Relaxed structures: P63/mmc MoSe2(0001) on Pm-3m CsAu(110)

8 cells of MoSe2(0001) on 3 of CsAu(110), with [1-100] along [1-10]; the film is strained by +3.9% and −4.6% in the plane and +0.5% along its normal. The learned potential PET-MAD placed the film on the substrate, for up to three pairs of terminations. DFT then relaxed up to 6 Å on each side of the interface, with the rest of the substrate held and the rest of the film rigid, and the same atoms of each slab alone.

The interface (24 Au, 24 Cs, 32 Mo and 64 Se atoms), relaxed in r2SCAN+rVV10:
144
Lattice="0 5.9535 0 -12.6293 0 0 0 0 60.48" pbc="T T F"
Cs -12.627 2.978 6.584
Cs -8.417 2.978 6.584
Cs -4.208 2.978 6.584
Au -10.528 0.001 6.766
Au -6.318 0.001 6.766
Au -2.108 0.001 6.766
Au -10.528 2.978 9.542
Au -6.319 2.978 9.542
Au -2.109 2.978 9.542
Cs -8.42 0.001 9.638
Cs -4.211 0.001 9.638
Cs -0.001 0.001 9.638
Au -10.524 0 12.56
Au -6.315 0 12.56
Au -2.105 0 12.56
Cs -8.419 2.977 12.56
Cs -4.21 2.977 12.56
Cs 0 2.977 12.56
Cs -8.419 0 15.536
Cs -4.21 0 15.536
Cs 0 0 15.536
Au -10.524 2.977 15.536
Au -6.315 2.977 15.536
Au -2.105 2.977 15.536
Au -10.524 0 18.513
Au -6.315 0 18.513
Au -2.105 0 18.513
Cs -8.419 2.977 18.513
Cs -4.21 2.977 18.513
Cs 0 2.977 18.513
Cs -8.419 0 21.49
Cs -4.21 0 21.49
Cs 0 0 21.49
Au -10.524 2.977 21.49
Au -6.315 2.977 21.49
Au -2.105 2.977 21.49
Au -10.522 5.941 24.449
Au -6.314 5.941 24.448
Cs -8.418 2.972 24.509
Cs -4.207 2.956 24.51
Cs 0 2.954 24.512
Au -2.104 5.931 24.451
Cs -8.415 0.027 27.396
Cs -12.62 5.89 27.385
Cs -4.216 5.897 27.385
Au -6.309 2.969 27.55
Au -2.103 2.887 27.58
Au -10.524 2.963 27.552
Se -9.971 1.381 30.614
Se -6.803 1.38 30.613
Se -3.645 1.402 30.634
Se -0.499 1.403 30.635
Se -8.387 4.345 30.616
Se -11.542 4.363 30.615
Se -5.232 4.362 30.616
Se -2.072 4.381 30.613
Mo -11.543 0.368 32.288
Mo -8.387 0.361 32.282
Mo -5.231 0.368 32.288
Mo -2.072 0.375 32.295
Mo -9.969 3.337 32.271
Mo -6.805 3.336 32.271
Mo -3.647 3.359 32.277
Mo -0.497 3.36 32.278
Se -9.962 1.386 33.94
Se -6.811 1.385 33.94
Se -3.654 1.399 33.945
Se -0.49 1.4 33.945
Se -11.541 4.364 33.94
Se -8.387 4.355 33.933
Se -5.233 4.363 33.94
Se -2.072 4.372 33.947
Se -11.542 0.311 37.234
Se -8.385 0.311 37.234
Se -5.228 0.311 37.234
Se -2.07 0.311 37.234
Se -9.963 3.288 37.234
Se -6.806 3.288 37.234
Se -3.649 3.288 37.234
Se -0.492 3.288 37.234
Mo -9.964 1.333 38.899
Mo -6.806 1.333 38.899
Mo -3.649 1.333 38.899
Mo -0.492 1.333 38.899
Mo -11.542 4.31 38.899
Mo -8.385 4.31 38.899
Mo -5.228 4.31 38.899
Mo -2.07 4.31 38.899
Se -11.542 0.311 40.563
Se -8.385 0.311 40.563
Se -5.227 0.311 40.563
Se -2.07 0.311 40.563
Se -9.963 3.288 40.563
Se -6.806 3.288 40.563
Se -3.649 3.288 40.563
Se -0.491 3.288 40.563
Se -9.959 1.325 43.831
Se -6.802 1.325 43.831
Se -3.645 1.325 43.831
Se -0.487 1.325 43.831
Se -11.538 4.302 43.831
Se -8.381 4.302 43.831
Se -5.223 4.302 43.831
Se -2.066 4.302 43.831
Mo -11.538 0.304 45.495
Mo -8.381 0.304 45.495
Mo -5.224 0.304 45.495
Mo -2.066 0.304 45.495
Mo -9.96 3.281 45.495
Mo -6.802 3.281 45.495
Mo -3.645 3.281 45.495
Mo -0.488 3.281 45.495
Se -9.959 1.325 47.16
Se -6.802 1.325 47.16
Se -3.644 1.325 47.16
Se -0.487 1.325 47.16
Se -11.538 4.302 47.16
Se -8.38 4.302 47.16
Se -5.223 4.302 47.16
Se -2.066 4.302 47.16
Se -11.534 0.289 50.48
Se -8.377 0.289 50.48
Se -5.219 0.289 50.48
Se -2.062 0.289 50.48
Se -9.955 3.266 50.48
Se -6.798 3.266 50.48
Se -3.641 3.266 50.48
Se -0.483 3.266 50.48
Mo -9.955 1.313 52.134
Mo -6.798 1.313 52.134
Mo -3.64 1.313 52.134
Mo -0.483 1.313 52.134
Mo -11.534 4.29 52.134
Mo -8.376 4.29 52.134
Mo -5.219 4.29 52.134
Mo -2.062 4.29 52.134
Se -11.532 0.291 53.794
Se -8.374 0.291 53.794
Se -5.217 0.291 53.794
Se -2.06 0.291 53.794
Se -9.953 3.268 53.794
Se -6.796 3.268 53.794
Se -3.638 3.268 53.794
Se -0.481 3.268 53.794

The strained slab of P63/mmc MoSe2(0001) alone (32 Mo and 64 Se atoms), relaxed in r2SCAN+rVV10:
96
Lattice="0 5.9535 0 -12.6293 0 0 0 0 38.4" pbc="T T F"
Se -9.965 1.383 7.624
Se -6.809 1.383 7.624
Se -3.652 1.383 7.625
Se -0.494 1.384 7.625
Se -11.544 4.36 7.624
Se -8.387 4.359 7.624
Se -5.231 4.36 7.624
Se -2.073 4.36 7.625
Mo -11.544 0.365 9.282
Mo -8.387 0.364 9.282
Mo -5.23 0.364 9.282
Mo -2.072 0.365 9.282
Mo -9.966 3.341 9.282
Mo -6.809 3.341 9.282
Mo -3.651 3.342 9.283
Mo -0.494 3.342 9.282
Se -9.965 1.383 10.942
Se -6.809 1.383 10.942
Se -3.652 1.383 10.942
Se -0.493 1.384 10.942
Se -11.544 4.36 10.942
Se -8.387 4.359 10.942
Se -5.231 4.36 10.942
Se -2.073 4.36 10.942
Se -11.545 0.332 14.242
Se -8.387 0.332 14.242
Se -5.23 0.332 14.242
Se -2.073 0.332 14.242
Se -9.966 3.309 14.242
Se -6.809 3.309 14.242
Se -3.651 3.309 14.242
Se -0.494 3.309 14.242
Mo -9.966 1.354 15.907
Mo -6.809 1.354 15.907
Mo -3.651 1.354 15.907
Mo -0.494 1.354 15.907
Mo -11.545 4.33 15.907
Mo -8.387 4.33 15.907
Mo -5.23 4.33 15.907
Mo -2.073 4.33 15.907
Se -11.544 0.332 17.572
Se -8.387 0.332 17.572
Se -5.23 0.332 17.572
Se -2.072 0.332 17.572
Se -9.966 3.308 17.572
Se -6.808 3.308 17.572
Se -3.651 3.308 17.572
Se -0.494 3.308 17.572
Se -9.962 1.346 20.839
Se -6.804 1.346 20.839
Se -3.647 1.346 20.839
Se -0.49 1.346 20.839
Se -11.54 4.323 20.839
Se -8.383 4.323 20.839
Se -5.226 4.323 20.839
Se -2.068 4.323 20.839
Mo -11.541 0.325 22.504
Mo -8.384 0.325 22.504
Mo -5.226 0.325 22.504
Mo -2.069 0.325 22.504
Mo -9.962 3.301 22.504
Mo -6.805 3.301 22.504
Mo -3.648 3.301 22.504
Mo -0.49 3.301 22.504
Se -9.961 1.346 24.169
Se -6.804 1.346 24.169
Se -3.647 1.346 24.169
Se -0.489 1.346 24.169
Se -11.54 4.322 24.169
Se -8.383 4.322 24.169
Se -5.226 4.322 24.169
Se -2.068 4.322 24.169
Se -11.536 0.31 27.488
Se -8.379 0.31 27.488
Se -5.222 0.31 27.488
Se -2.064 0.31 27.488
Se -9.958 3.287 27.488
Se -6.8 3.287 27.488
Se -3.643 3.287 27.488
Se -0.486 3.287 27.488
Mo -9.957 1.334 29.143
Mo -6.8 1.334 29.143
Mo -3.643 1.334 29.143
Mo -0.486 1.334 29.143
Mo -11.536 4.311 29.143
Mo -8.379 4.311 29.143
Mo -5.222 4.311 29.143
Mo -2.064 4.311 29.143
Se -11.534 0.312 30.803
Se -8.377 0.312 30.803
Se -5.22 0.312 30.803
Se -2.062 0.312 30.803
Se -9.956 3.289 30.803
Se -6.798 3.289 30.803
Se -3.641 3.289 30.803
Se -0.483 3.289 30.803
